Relaxed structures from a DFT study of one Ru atom on free-standing monolayer 1H-MoSe2 with two neighbouring empty Se columns

They can include metastable forms and reference structures, such as a clean host or a free molecule. Learned potentials proposed many of the starting structures, and made any amorphous part.

A slab (Mo27RuSe50, net moment 2 μB), relaxed in r2SCAN+rVV10:
78
Lattice="14.8664 8.5831 0 -14.8664 8.5831 0 0 0 17" pbc="T T F"
Se -13.835 9.145 6.663
Se 0.92 4.131 6.849
Se -5.758 4.348 6.834
Se 7.503 4.345 6.816
Se 4.154 4.369 6.755
Se -10.872 7.213 6.756
Se -7.476 7.233 6.821
Se -4.106 7.169 6.836
Se 2.503 7.18 6.811
Se 5.837 7.216 6.805
Se 12.574 7.292 6.774
Se -2.434 10.033 6.826
Se 0.836 10.017 6.817
Se -9.21 10.089 6.813
Se -5.764 10.066 6.814
Se 4.143 10.058 6.799
Se 7.465 10.076 6.816
Se -4.018 12.946 6.833
Se 2.466 12.944 6.766
Se 5.777 12.935 6.805
Se -0.71 12.971 6.796
Se -2.392 4.195 6.876
Se -0.793 7.084 6.863
Se 9.187 7.234 6.853
Se 10.822 10.069 6.879
Mo -0.372 16.42 8.281
Mo -12.696 7.721 8.41
Mo -9.201 8.169 8.444
Mo 4.087 13.884 8.448
Mo 0.919 13.966 8.44
Mo 1.647 2.333 8.488
Mo 3.98 2.583 8.452
Mo -0.773 5.15 8.519
Mo -7.447 5.313 8.464
Mo -4.092 5.261 8.496
Mo 2.534 5.274 8.471
Mo 5.849 5.314 8.459
Mo 9.167 5.308 8.476
Mo -2.444 8.113 8.49
Mo 0.856 8.11 8.479
Mo -5.783 8.159 8.469
Mo 4.163 8.152 8.462
Mo 7.478 8.17 8.479
Mo -7.437 11.015 8.459
Mo -4.081 11.01 8.473
Mo -0.778 11.015 8.474
Mo 2.482 11.002 8.456
Mo 5.788 11.022 8.46
Mo 9.087 11.031 8.497
Mo -2.319 13.943 8.454
Mo -2.49 2.335 8.637
Mo 10.812 8.199 8.55
Ru -1.173 0.709 9.843
Se 0.968 4.145 10.133
Se 7.489 4.334 10.11
Se -5.795 4.372 10.133
Se -0.783 7.117 10.136
Se -10.888 7.226 10.108
Se -7.499 7.242 10.094
Se -4.126 7.19 10.135
Se 2.518 7.182 10.13
Se 5.821 7.206 10.126
Se 9.121 7.201 10.15
Se -2.434 10.049 10.131
Se 0.851 10.033 10.123
Se -9.219 10.082 10.09
Se -5.777 10.07 10.119
Se 4.138 10.064 10.117
Se 7.425 10.077 10.137
Se -4.014 12.948 10.105
Se 5.759 12.942 10.108
Se -0.706 12.995 10.126
Se 2.455 12.952 10.12
Se -2.43 4.277 10.194
Se 4.17 4.359 10.159
Se 10.686 10.077 10.246
Se 12.476 7.227 10.261
Se -13.639 9.244 10.337

A slab (Mo27RuSe50, net moment 2 μB), relaxed in r2SCAN+rVV10:
78
Lattice="14.8664 8.5831 0 -14.8664 8.5831 0 0 0 17" pbc="T T F"
Se -13.872 8.865 6.556
Se 0.783 4.242 6.96
Se -5.811 4.309 7.033
Se -10.845 7.188 7.019
Se 7.442 10.005 7.045
Se 10.834 10.04 7.027
Se 2.394 12.933 7.04
Se 5.739 12.87 7.032
Se -2.187 15.844 7.03
Se 4.071 4.202 7.079
Se -2.481 4.258 7.079
Se 7.448 4.31 7.108
Se -0.848 7.133 7.087
Se 2.464 7.078 7.105
Se 5.787 7.124 7.089
Se -7.484 7.198 7.058
Se -4.158 7.193 7.058
Se 9.192 7.191 7.09
Se 0.81 9.989 7.079
Se 4.101 9.988 7.061
Se -9.215 10.053 7.133
Se -5.798 10.07 7.087
Se -2.471 10.054 7.085
Se -4.053 12.946 7.103
Se -0.756 12.965 7.084
Mo 1.386 2.115 8.089
Mo -12.636 7.85 8.639
Mo -0.315 16.45 8.585
Mo 2.438 5.129 8.742
Mo -0.867 5.216 8.747
Mo -7.475 5.259 8.684
Mo -4.181 5.274 8.7
Mo 9.141 5.286 8.745
Mo -9.174 8.111 8.715
Mo -5.811 8.142 8.719
Mo -2.495 8.124 8.73
Mo 0.807 8.073 8.74
Mo 4.12 8.082 8.735
Mo 7.475 8.114 8.718
Mo 10.903 8.199 8.71
Mo -4.109 11.018 8.743
Mo -0.804 11 8.737
Mo 2.452 10.974 8.712
Mo 5.768 10.959 8.694
Mo 9.102 10.983 8.686
Mo 4.063 13.841 8.673
Mo -2.357 13.943 8.735
Mo 0.833 14.003 8.714
Mo -2.443 2.405 8.773
Mo 4.009 2.382 8.832
Mo 5.761 5.22 8.754
Mo -7.456 10.984 8.76
Ru -0.29 1.978 9.661
Se -5.827 4.307 10.342
Se -10.88 7.128 10.344
Se 12.765 7.389 10.322
Se -12.625 9.758 10.289
Se 5.734 12.882 10.331
Se 0.702 4.148 10.413
Se -2.547 4.31 10.402
Se 4.096 4.258 10.444
Se 7.456 4.318 10.397
Se -0.858 7.143 10.392
Se 2.457 7.082 10.383
Se -7.49 7.164 10.35
Se -4.169 7.173 10.374
Se 5.805 7.156 10.381
Se 9.204 7.22 10.358
Se -9.135 9.989 10.418
Se -5.781 10.044 10.392
Se -2.465 10.047 10.392
Se 0.829 10.006 10.382
Se 4.115 10.018 10.367
Se 7.446 10.03 10.352
Se 10.801 10.05 10.397
Se 2.414 12.944 10.358
Se -4.042 12.962 10.388
Se -0.741 12.985 10.398

A slab (Mo27RuSe50, net moment 2 μB), relaxed in r2SCAN+rVV10:
78
Lattice="14.8664 8.5831 0 -14.8664 8.5831 0 0 0 17" pbc="T T F"
Se 0.704 4.149 6.587
Se -2.545 4.311 6.598
Se 4.097 4.258 6.557
Se 7.458 4.318 6.605
Se -0.856 7.144 6.609
Se 2.459 7.082 6.617
Se -4.167 7.173 6.628
Se 5.807 7.156 6.62
Se 9.205 7.22 6.644
Se -9.131 9.989 6.582
Se -5.778 10.044 6.609
Se -2.463 10.047 6.61
Se 0.831 10.007 6.62
Se 4.117 10.018 6.635
Se 7.448 10.03 6.65
Se 10.803 10.049 6.604
Se 2.416 12.945 6.644
Se -4.04 12.962 6.614
Se -0.74 12.985 6.604
Se -5.825 4.306 6.659
Se -10.877 7.127 6.656
Se -7.487 7.164 6.651
Se 12.767 7.387 6.681
Se -12.622 9.758 6.71
Se 5.737 12.882 6.671
Ru -0.289 1.978 7.337
Mo -2.441 2.406 8.226
Mo 4.011 2.381 8.167
Mo 5.762 5.22 8.247
Mo -7.454 10.984 8.241
Mo 2.438 5.128 8.259
Mo -0.865 5.217 8.254
Mo -7.472 5.258 8.317
Mo -4.179 5.274 8.301
Mo 9.142 5.286 8.257
Mo -9.171 8.111 8.285
Mo -5.808 8.142 8.282
Mo -2.492 8.124 8.271
Mo 0.809 8.074 8.261
Mo 4.122 8.082 8.267
Mo 7.477 8.114 8.284
Mo 10.905 8.199 8.292
Mo -4.107 11.018 8.259
Mo -0.802 11 8.265
Mo 2.454 10.975 8.29
Mo 5.77 10.959 8.308
Mo 9.105 10.983 8.315
Mo 4.066 13.841 8.328
Mo -2.356 13.942 8.267
Mo 0.833 14.002 8.289
Mo -12.633 7.851 8.36
Mo -0.311 16.445 8.417
Mo 1.389 2.115 8.91
Se 4.071 4.2 9.92
Se -2.478 4.259 9.922
Se 7.449 4.309 9.893
Se -0.846 7.133 9.914
Se 2.466 7.078 9.896
Se 5.789 7.124 9.912
Se -7.482 7.198 9.943
Se -4.155 7.193 9.943
Se 9.194 7.191 9.911
Se 0.813 9.989 9.923
Se 4.103 9.988 9.941
Se -9.213 10.053 9.867
Se -5.796 10.07 9.914
Se -2.469 10.053 9.917
Se -4.052 12.946 9.899
Se -0.755 12.964 9.919
Se 0.784 4.241 10.041
Se -5.808 4.309 9.968
Se -10.843 7.189 9.981
Se 7.445 10.004 9.957
Se 10.837 10.04 9.974
Se 2.397 12.933 9.962
Se 5.742 12.87 9.969
Se -2.185 15.843 9.972
Se -13.865 8.867 10.443

A slab (Mo27Se50), relaxed in r2SCAN+rVV10:
77
Lattice="14.8664 8.5831 0 -14.8664 8.5831 0 0 0 17" pbc="T T F"
Se 0.907 0.571 6.782
Se -2.443 4.315 6.827
Se 4.15 4.364 6.801
Se -10.92 7.24 6.828
Se -4.131 7.205 6.849
Se 2.52 7.179 6.841
Se 5.859 7.213 6.843
Se -2.44 10.035 6.843
Se 0.856 10.022 6.847
Se -5.786 10.067 6.847
Se 4.16 10.06 6.844
Se 7.49 10.073 6.848
Se 10.871 10.077 6.844
Se -0.736 12.943 6.832
Se 2.438 12.95 6.824
Se -2.191 15.826 6.821
Se 0.923 4.118 6.862
Se -5.769 4.349 6.856
Se 7.491 4.343 6.852
Se -0.784 7.114 6.861
Se -7.506 7.232 6.866
Se 9.236 7.23 6.872
Se -9.225 10.086 6.861
Se -4.039 12.927 6.855
Se 5.754 12.942 6.854
Mo 1.629 2.333 8.5
Mo -2.426 2.48 8.5
Mo 3.966 2.578 8.5
Mo -0.808 5.166 8.5
Mo -7.452 5.305 8.5
Mo -4.102 5.295 8.5
Mo 2.519 5.275 8.5
Mo 5.85 5.312 8.499
Mo -12.749 7.739 8.5
Mo -2.447 8.122 8.5
Mo 0.869 8.112 8.5
Mo 4.18 8.149 8.5
Mo -9.224 8.172 8.5
Mo -5.803 8.161 8.5
Mo 7.522 8.171 8.5
Mo 10.955 8.206 8.5
Mo -7.448 11.019 8.5
Mo -4.09 11 8.5
Mo -0.784 10.992 8.5
Mo 2.493 11.005 8.5
Mo 5.81 11.022 8.5
Mo 9.156 11.008 8.5
Mo -5.693 13.876 8.5
Mo -2.352 13.9 8.5
Mo 0.858 13.942 8.5
Mo 4.054 13.896 8.5
Mo -0.4 16.324 8.5
Se 0.924 4.118 10.138
Se -5.77 4.349 10.145
Se 7.491 4.343 10.147
Se -0.784 7.114 10.139
Se -7.507 7.232 10.133
Se 9.236 7.23 10.127
Se -9.225 10.087 10.138
Se -4.039 12.927 10.145
Se 5.754 12.942 10.146
Se 0.908 0.571 10.218
Se -2.443 4.315 10.174
Se 4.15 4.364 10.198
Se -10.92 7.24 10.172
Se -4.131 7.205 10.151
Se 2.52 7.179 10.158
Se 5.859 7.213 10.156
Se -2.44 10.036 10.157
Se 0.856 10.022 10.152
Se -5.786 10.068 10.153
Se 4.16 10.06 10.156
Se 7.49 10.073 10.152
Se 10.871 10.077 10.156
Se -0.736 12.943 10.168
Se 2.438 12.949 10.176
Se -2.191 15.826 10.18
